Relaxed structures from a DFT study of the reaction AlMe2(OiPr) → AlMe(OiPr)* + Me* (dissociative adsorption) on bare Mo(110)

They can include metastable forms and reference structures, such as a clean host or a free molecule. Learned potentials proposed many of the starting structures, and made any amorphous part.

A slab (AlC5H13Mo64O), relaxed in r2SCAN+rVV10 with the first 32 atoms held:
84
Lattice="10.8912 0 0 -3.6304 10.2683 0 0 0 27.5" pbc="T T F"
Mo 0.908 1.284 6
Mo 3.63 1.284 6
Mo 6.353 1.284 6
Mo 9.076 1.284 6
Mo 0 3.851 6
Mo 2.723 3.851 6
Mo 5.446 3.851 6
Mo 8.168 3.851 6
Mo -0.908 6.418 6
Mo 1.815 6.418 6
Mo 4.538 6.418 6
Mo 7.261 6.418 6
Mo -1.815 8.985 6
Mo 0.908 8.985 6
Mo 3.63 8.985 6
Mo 6.353 8.985 6
Mo 0 0 8.223
Mo 2.723 0 8.223
Mo 5.446 0 8.223
Mo 8.168 0 8.223
Mo -0.908 2.567 8.223
Mo 1.815 2.567 8.223
Mo 4.538 2.567 8.223
Mo 7.261 2.567 8.223
Mo -1.815 5.134 8.223
Mo 0.908 5.134 8.223
Mo 3.63 5.134 8.223
Mo 6.353 5.134 8.223
Mo -2.723 7.701 8.223
Mo 0 7.701 8.223
Mo 2.723 7.701 8.223
Mo 5.446 7.701 8.223
Mo 0.9 1.283 10.441
Mo 3.622 1.273 10.439
Mo 0.006 3.849 10.438
Mo 2.726 3.844 10.443
Mo 4.547 6.421 10.447
Mo 7.262 6.427 10.446
Mo 6.346 1.289 10.473
Mo 9.064 1.288 10.452
Mo 5.45 3.854 10.469
Mo 8.16 3.85 10.47
Mo -0.897 6.418 10.459
Mo 1.821 6.416 10.452
Mo -1.818 8.984 10.46
Mo 0.915 8.977 10.464
Mo 3.627 8.989 10.454
Mo 6.351 8.987 10.45
Mo -0.937 10.234 12.55
Mo 8.168 0.019 12.589
Mo 10.869 0.005 12.589
Mo 4.461 2.516 12.643
Mo -0.877 2.562 12.581
Mo 1.785 2.576 12.583
Mo 7.319 2.604 12.639
Mo 0.935 5.126 12.59
Mo 3.649 5.115 12.611
Mo -1.763 5.155 12.55
Mo 0.004 7.707 12.594
Mo 2.735 7.689 12.589
Mo 5.447 7.68 12.586
Mo 8.159 7.705 12.58
Mo 1.845 10.243 12.599
Mo 6.339 5.15 12.652
H 4.474 1.021 14.444
O 6.817 4.084 14.531
H 8.78 4.633 14.81
Al 4.971 3.95 14.864
C 4.809 1.901 15.045
H 5.78 1.639 15.474
C 7.89 4.451 15.452
H 7.244 6.505 15.528
H 8.436 2.386 15.732
H 4.047 1.899 15.834
C 7.567 5.715 16.212
C 8.198 3.266 16.336
C 4.29 4.75 16.518
H 3.209 4.579 16.552
H 4.445 5.83 16.564
H 8.465 6.06 16.728
H 7.343 3.038 16.979
H 9.056 3.489 16.973
H 6.785 5.545 16.952
H 4.721 4.302 17.419

A slab (AlC5H13Mo64O), relaxed in r2SCAN+rVV10 with the first 32 atoms held:
84
Lattice="10.8912 0 0 -3.6304 10.2683 0 0 0 27.5" pbc="T T F"
Mo 0.908 1.284 6
Mo 3.63 1.284 6
Mo 6.353 1.284 6
Mo 9.076 1.284 6
Mo 0 3.851 6
Mo 2.723 3.851 6
Mo 5.446 3.851 6
Mo 8.168 3.851 6
Mo -0.908 6.418 6
Mo 1.815 6.418 6
Mo 4.538 6.418 6
Mo 7.261 6.418 6
Mo -1.815 8.985 6
Mo 0.908 8.985 6
Mo 3.63 8.985 6
Mo 6.353 8.985 6
Mo 0 0 8.223
Mo 2.723 0 8.223
Mo 5.446 0 8.223
Mo 8.168 0 8.223
Mo -0.908 2.567 8.223
Mo 1.815 2.567 8.223
Mo 4.538 2.567 8.223
Mo 7.261 2.567 8.223
Mo -1.815 5.134 8.223
Mo 0.908 5.134 8.223
Mo 3.63 5.134 8.223
Mo 6.353 5.134 8.223
Mo -2.723 7.701 8.223
Mo 0 7.701 8.223
Mo 2.723 7.701 8.223
Mo 5.446 7.701 8.223
Mo 9.076 1.285 10.448
Mo 0.007 3.846 10.446
Mo 5.451 3.851 10.444
Mo 8.171 3.851 10.448
Mo -0.906 6.415 10.449
Mo 1.814 6.418 10.447
Mo -1.817 8.979 10.448
Mo 3.632 8.983 10.446
Mo 0.918 1.276 10.465
Mo 3.613 1.293 10.47
Mo 6.339 1.291 10.461
Mo 2.737 3.839 10.465
Mo 4.534 6.415 10.458
Mo 7.26 6.421 10.461
Mo 0.904 8.99 10.459
Mo 6.351 8.99 10.456
Mo 7.29 2.579 12.572
Mo 9.959 2.567 12.568
Mo -1.811 5.137 12.588
Mo 0.901 5.158 12.57
Mo 3.647 5.151 12.565
Mo 6.368 5.155 12.575
Mo 0.013 7.67 12.573
Mo 2.734 7.706 12.591
Mo 5.436 7.712 12.599
Mo 8.159 7.692 12.574
Mo 1.848 10.247 12.555
Mo 4.548 10.267 12.593
Mo 7.235 10.257 12.584
Mo 1.781 2.591 12.665
Mo 4.583 2.593 12.694
Mo -0.934 10.212 12.656
H 0.95 3.314 14.613
H -0.919 9.119 14.671
Al 3.068 1.562 14.816
O 4.697 2.309 14.813
H 6.651 2.789 15.151
C 1.649 2.844 15.355
C -0.667 9.936 15.389
H 5.219 4.753 15.635
C 5.729 2.667 15.748
H 0.271 9.619 15.849
H 2.093 3.701 15.869
H 0.963 2.317 16.026
H -1.48 9.87 16.121
H 6.187 0.611 16.197
C 5.386 3.988 16.399
C 5.926 1.53 16.726
H 4.48 3.895 17.004
H 6.202 4.319 17.044
H 5.011 1.359 17.303
H 6.727 1.768 17.427

A slab (AlC5H13Mo64O), relaxed in r2SCAN+rVV10 with the first 32 atoms held:
84
Lattice="10.8912 0 0 -3.6304 10.2683 0 0 0 27.5" pbc="T T F"
Mo 0.908 1.284 6
Mo 3.63 1.284 6
Mo 6.353 1.284 6
Mo 9.076 1.284 6
Mo 0 3.851 6
Mo 2.723 3.851 6
Mo 5.446 3.851 6
Mo 8.168 3.851 6
Mo -0.908 6.418 6
Mo 1.815 6.418 6
Mo 4.538 6.418 6
Mo 7.261 6.418 6
Mo -1.815 8.985 6
Mo 0.908 8.985 6
Mo 3.63 8.985 6
Mo 6.353 8.985 6
Mo 0 0 8.223
Mo 2.723 0 8.223
Mo 5.446 0 8.223
Mo 8.168 0 8.223
Mo -0.908 2.567 8.223
Mo 1.815 2.567 8.223
Mo 4.538 2.567 8.223
Mo 7.261 2.567 8.223
Mo -1.815 5.134 8.223
Mo 0.908 5.134 8.223
Mo 3.63 5.134 8.223
Mo 6.353 5.134 8.223
Mo -2.723 7.701 8.223
Mo 0 7.701 8.223
Mo 2.723 7.701 8.223
Mo 5.446 7.701 8.223
Mo 3.611 1.275 10.437
Mo 6.351 1.279 10.437
Mo 8.171 3.859 10.449
Mo 1.821 6.407 10.448
Mo 7.268 6.423 10.449
Mo 0.91 8.978 10.438
Mo 3.629 8.988 10.438
Mo 0.891 1.288 10.458
Mo 9.071 1.291 10.456
Mo 0.01 3.841 10.46
Mo 2.729 3.845 10.465
Mo 5.458 3.861 10.464
Mo -0.904 6.415 10.451
Mo 4.538 6.412 10.468
Mo -1.814 8.975 10.461
Mo 6.352 8.994 10.458
Mo -0.923 10.219 12.54
Mo 0.008 0.018 12.593
Mo 8.151 0.02 12.59
Mo 4.47 2.467 12.615
Mo 7.241 2.573 12.633
Mo 9.978 2.572 12.595
Mo 0.931 5.139 12.587
Mo 6.373 5.111 12.647
Mo 9.058 5.128 12.59
Mo 3.647 5.215 12.634
Mo 0.014 7.684 12.59
Mo 2.706 7.725 12.578
Mo 8.168 7.689 12.582
Mo 5.458 7.756 12.555
Mo 1.84 10.244 12.577
Mo 1.821 2.61 12.666
O 5.1 5.165 14.516
H 2.187 2.383 14.642
C 3.323 2.54 14.639
Al 5.687 3.41 14.789
H 5.027 7.194 14.84
H 3.612 1.663 15.23
H 3.366 3.42 15.3
C 5.094 6.279 15.468
H 7.244 6.291 15.602
H 2.954 6.176 15.667
C 3.841 6.197 16.307
C 6.376 6.325 16.266
H 5.865 1.8 16.73
C 5.966 2.887 16.654
H 6.416 7.26 16.827
H 3.852 5.299 16.931
H 6.978 3.135 16.985
H 6.433 5.496 16.973
H 3.773 7.068 16.961
H 5.261 3.332 17.361

A slab (AlC5H13Mo64O), relaxed in r2SCAN+rVV10 with the first 32 atoms held:
84
Lattice="10.8912 0 0 -3.6304 10.2683 0 0 0 27.5" pbc="T T F"
Mo 0.908 1.284 6
Mo 3.63 1.284 6
Mo 6.353 1.284 6
Mo 9.076 1.284 6
Mo 0 3.851 6
Mo 2.723 3.851 6
Mo 5.446 3.851 6
Mo 8.168 3.851 6
Mo -0.908 6.418 6
Mo 1.815 6.418 6
Mo 4.538 6.418 6
Mo 7.261 6.418 6
Mo -1.815 8.985 6
Mo 0.908 8.985 6
Mo 3.63 8.985 6
Mo 6.353 8.985 6
Mo 0 0 8.223
Mo 2.723 0 8.223
Mo 5.446 0 8.223
Mo 8.168 0 8.223
Mo -0.908 2.567 8.223
Mo 1.815 2.567 8.223
Mo 4.538 2.567 8.223
Mo 7.261 2.567 8.223
Mo -1.815 5.134 8.223
Mo 0.908 5.134 8.223
Mo 3.63 5.134 8.223
Mo 6.353 5.134 8.223
Mo -2.723 7.701 8.223
Mo 0 7.701 8.223
Mo 2.723 7.701 8.223
Mo 5.446 7.701 8.223
Mo -0.003 3.85 10.45
Mo 2.706 3.827 10.41
Mo 8.168 3.863 10.45
Mo -0.899 6.414 10.449
Mo 1.801 6.417 10.438
Mo 4.552 6.425 10.449
Mo 0.914 8.969 10.449
Mo 6.356 8.992 10.443
Mo 0.901 1.277 10.452
Mo 3.641 1.274 10.467
Mo 6.35 1.287 10.46
Mo 9.073 1.294 10.459
Mo 5.453 3.836 10.465
Mo 7.252 6.415 10.469
Mo -1.807 8.985 10.46
Mo 3.633 8.982 10.458
Mo 3.583 5.061 12.512
Mo -2.67 7.714 12.549
Mo -0.001 0.006 12.588
Mo 2.719 0.023 12.584
Mo 5.488 0.016 12.635
Mo 1.822 2.555 12.567
Mo 4.517 2.586 12.643
Mo 7.241 2.558 12.632
Mo 9.957 2.565 12.594
Mo -1.797 5.117 12.578
Mo 0.897 5.151 12.595
Mo 0.039 7.708 12.592
Mo 2.747 7.719 12.636
Mo 4.611 10.209 12.583
Mo 6.386 5.169 12.675
Mo 5.424 7.711 12.66
C 5.759 1.72 14.357
O 5.954 6.546 14.515
H 5.712 0.67 14.745
H 6.74 2.107 14.737
Al 4.116 6.3 14.759
H 7.867 7.232 14.84
H 4.993 2.268 14.942
C 7 6.921 15.463
H 7.729 4.901 15.579
H 6.212 8.912 15.667
C 7.41 5.702 16.253
C 6.56 8.095 16.305
C 3.563 6.259 16.638
H 2.599 5.748 16.703
H 6.578 5.341 16.863
H 8.244 5.947 16.913
H 7.407 8.457 16.89
H 3.421 7.269 17.035
H 5.762 7.81 16.991
H 4.261 5.736 17.297

A slab (AlC5H13Mo64O), relaxed in r2SCAN+rVV10 with the first 32 atoms held:
84
Lattice="10.8912 0 0 -3.6304 10.2683 0 0 0 27.5" pbc="T T F"
Mo 0.908 1.284 6
Mo 3.63 1.284 6
Mo 6.353 1.284 6
Mo 9.076 1.284 6
Mo 0 3.851 6
Mo 2.723 3.851 6
Mo 5.446 3.851 6
Mo 8.168 3.851 6
Mo -0.908 6.418 6
Mo 1.815 6.418 6
Mo 4.538 6.418 6
Mo 7.261 6.418 6
Mo -1.815 8.985 6
Mo 0.908 8.985 6
Mo 3.63 8.985 6
Mo 6.353 8.985 6
Mo 0 0 8.223
Mo 2.723 0 8.223
Mo 5.446 0 8.223
Mo 8.168 0 8.223
Mo -0.908 2.567 8.223
Mo 1.815 2.567 8.223
Mo 4.538 2.567 8.223
Mo 7.261 2.567 8.223
Mo -1.815 5.134 8.223
Mo 0.908 5.134 8.223
Mo 3.63 5.134 8.223
Mo 6.353 5.134 8.223
Mo -2.723 7.701 8.223
Mo 0 7.701 8.223
Mo 2.723 7.701 8.223
Mo 5.446 7.701 8.223
Mo 0.901 1.272 10.447
Mo 6.356 1.291 10.442
Mo -0.928 6.396 10.411
Mo -1.829 8.986 10.439
Mo 6.361 8.977 10.446
Mo 3.632 1.289 10.465
Mo 9.084 1.28 10.456
Mo 0.004 3.842 10.462
Mo 8.16 3.839 10.452
Mo 2.72 3.851 10.461
Mo 5.434 3.859 10.466
Mo 1.821 6.411 10.459
Mo 4.522 6.438 10.456
Mo 7.257 6.413 10.454
Mo 0.928 8.997 10.452
Mo 3.623 8.982 10.469
Mo 8.218 0.017 12.543
Mo -0.048 7.629 12.517
Mo 0.035 0.006 12.592
Mo 4.579 2.537 12.626
Mo -0.883 2.592 12.593
Mo 1.833 2.597 12.628
Mo 7.256 2.582 12.577
Mo 3.575 5.143 12.632
Mo 6.364 5.13 12.583
Mo 9.073 5.131 12.575
Mo 0.852 5.179 12.608
Mo 5.456 7.688 12.58
Mo 8.143 7.73 12.601
Mo -0.883 10.249 12.629
Mo 5.417 0.02 12.652
Mo 2.752 7.706 12.703
C 3.339 3.42 14.335
O 2.327 9.109 14.511
H 2.378 3.019 14.744
H 3.399 4.461 14.74
Al 0.485 8.902 14.757
H 4.252 9.76 14.836
H 4.13 2.86 14.878
C 3.375 9.481 15.46
H 6.268 1.224 15.624
H 4.055 7.446 15.618
C 6.587 0.409 16.28
C 3.754 8.268 16.276
C -0.077 8.896 16.634
H -1.067 8.439 16.698
H 7.438 0.759 16.867
H 2.914 7.94 16.891
H 4.593 8.509 16.931
H 5.776 0.156 16.963
H -0.163 9.912 17.031
H 0.59 8.334 17.294

A slab (AlC5H13Mo64O), relaxed in r2SCAN+rVV10 with the first 32 atoms held:
84
Lattice="10.8912 0 0 -3.6304 10.2683 0 0 0 27.5" pbc="T T F"
Mo 0.908 1.284 6
Mo 3.63 1.284 6
Mo 6.353 1.284 6
Mo 9.076 1.284 6
Mo 0 3.851 6
Mo 2.723 3.851 6
Mo 5.446 3.851 6
Mo 8.168 3.851 6
Mo -0.908 6.418 6
Mo 1.815 6.418 6
Mo 4.538 6.418 6
Mo 7.261 6.418 6
Mo -1.815 8.985 6
Mo 0.908 8.985 6
Mo 3.63 8.985 6
Mo 6.353 8.985 6
Mo 0 0 8.223
Mo 2.723 0 8.223
Mo 5.446 0 8.223
Mo 8.168 0 8.223
Mo -0.908 2.567 8.223
Mo 1.815 2.567 8.223
Mo 4.538 2.567 8.223
Mo 7.261 2.567 8.223
Mo -1.815 5.134 8.223
Mo 0.908 5.134 8.223
Mo 3.63 5.134 8.223
Mo 6.353 5.134 8.223
Mo -2.723 7.701 8.223
Mo 0 7.701 8.223
Mo 2.723 7.701 8.223
Mo 5.446 7.701 8.223
Mo 9.058 1.276 10.442
Mo 5.461 3.874 10.407
Mo 1.825 6.427 10.424
Mo 4.538 6.419 10.448
Mo 7.264 6.431 10.448
Mo -1.822 8.983 10.448
Mo 0.907 1.285 10.469
Mo 3.63 1.263 10.454
Mo 6.362 1.285 10.454
Mo 0.007 3.843 10.459
Mo 8.172 3.844 10.465
Mo 2.708 3.864 10.455
Mo -0.902 6.413 10.461
Mo 0.909 8.992 10.467
Mo 3.62 8.995 10.464
Mo 6.349 8.987 10.456
Mo 4.591 2.632 12.513
Mo 0.006 7.629 12.548
Mo 8.144 0.019 12.586
Mo -0.891 2.583 12.629
Mo 7.281 2.561 12.622
Mo 0.897 5.086 12.626
Mo 3.618 5.135 12.59
Mo 6.349 5.13 12.578
Mo 8.991 5.173 12.579
Mo 2.724 7.668 12.575
Mo 5.436 7.706 12.586
Mo 8.154 7.709 12.589
Mo -3.601 10.259 12.591
Mo 2.689 0.023 12.656
Mo 1.853 2.525 12.687
Mo 1.806 10.22 12.693
C 0.521 3.474 14.348
O 0.364 10.104 14.51
H -0.471 3.091 14.71
H 0.555 4.532 14.72
Al 3.765 1.659 14.759
H 0.305 8.071 14.828
H 1.26 2.938 14.97
C 0.333 8.99 15.454
H 2.482 8.919 15.571
H -1.802 9.144 15.662
C 1.62 8.973 16.243
C -0.918 9.045 16.297
C 3.568 2.197 16.635
H 3.671 3.284 16.698
H -1.01 8.117 16.865
H 1.64 8.103 16.901
H 1.708 9.873 16.855
H 2.588 1.936 17.044
H -0.883 9.878 17
H 4.326 1.76 17.29

A slab (AlC5H13Mo64O), relaxed in r2SCAN+rVV10 with the first 32 atoms held:
84
Lattice="10.8912 0 0 -3.6304 10.2683 0 0 0 27.5" pbc="T T F"
Mo 0.908 1.284 6
Mo 3.63 1.284 6
Mo 6.353 1.284 6
Mo 9.076 1.284 6
Mo 0 3.851 6
Mo 2.723 3.851 6
Mo 5.446 3.851 6
Mo 8.168 3.851 6
Mo -0.908 6.418 6
Mo 1.815 6.418 6
Mo 4.538 6.418 6
Mo 7.261 6.418 6
Mo -1.815 8.985 6
Mo 0.908 8.985 6
Mo 3.63 8.985 6
Mo 6.353 8.985 6
Mo 0 0 8.223
Mo 2.723 0 8.223
Mo 5.446 0 8.223
Mo 8.168 0 8.223
Mo -0.908 2.567 8.223
Mo 1.815 2.567 8.223
Mo 4.538 2.567 8.223
Mo 7.261 2.567 8.223
Mo -1.815 5.134 8.223
Mo 0.908 5.134 8.223
Mo 3.63 5.134 8.223
Mo 6.353 5.134 8.223
Mo -2.723 7.701 8.223
Mo 0 7.701 8.223
Mo 2.723 7.701 8.223
Mo 5.446 7.701 8.223
Mo 6.347 1.278 10.442
Mo 8.163 3.827 10.45
Mo -0.894 6.443 10.41
Mo 4.546 6.427 10.446
Mo 7.256 6.43 10.439
Mo 6.363 8.98 10.446
Mo 0.883 1.292 10.456
Mo 3.619 1.291 10.465
Mo 9.076 1.292 10.468
Mo 0.007 3.848 10.456
Mo 5.44 3.847 10.464
Mo 2.72 3.852 10.46
Mo 1.824 6.417 10.461
Mo -1.812 8.99 10.453
Mo 0.915 8.996 10.451
Mo 3.637 8.978 10.457
Mo -1.766 5.201 12.516
Mo 4.536 10.216 12.541
Mo 5.428 0 12.577
Mo 4.578 2.538 12.626
Mo 1.788 2.616 12.629
Mo 3.608 5.106 12.628
Mo 6.38 5.116 12.628
Mo 0.846 5.17 12.606
Mo 0.004 7.702 12.575
Mo 2.708 7.667 12.593
Mo 5.449 7.664 12.59
Mo 8.133 7.713 12.6
Mo -3.615 10.26 12.58
Mo -0.901 10.258 12.581
Mo 9.987 2.538 12.702
Mo 7.231 2.588 12.65
C 3.332 3.41 14.334
O 8.521 2.468 14.511
H 2.365 3.009 14.732
H 3.385 4.452 14.74
H 8.535 0.436 14.838
Al 8.115 4.275 14.757
H 4.118 2.855 14.887
C 8.517 1.357 15.461
H -0.229 1.372 15.608
H 6.375 1.392 15.634
C 7.252 1.363 16.286
C 9.791 1.393 16.271
C 7.945 4.811 16.633
H 8.101 5.891 16.699
H 7.204 0.447 16.878
H 9.838 0.525 16.93
H 9.834 2.298 16.88
H 7.227 2.216 16.965
H 6.941 4.606 17.018
H 8.665 4.33 17.301
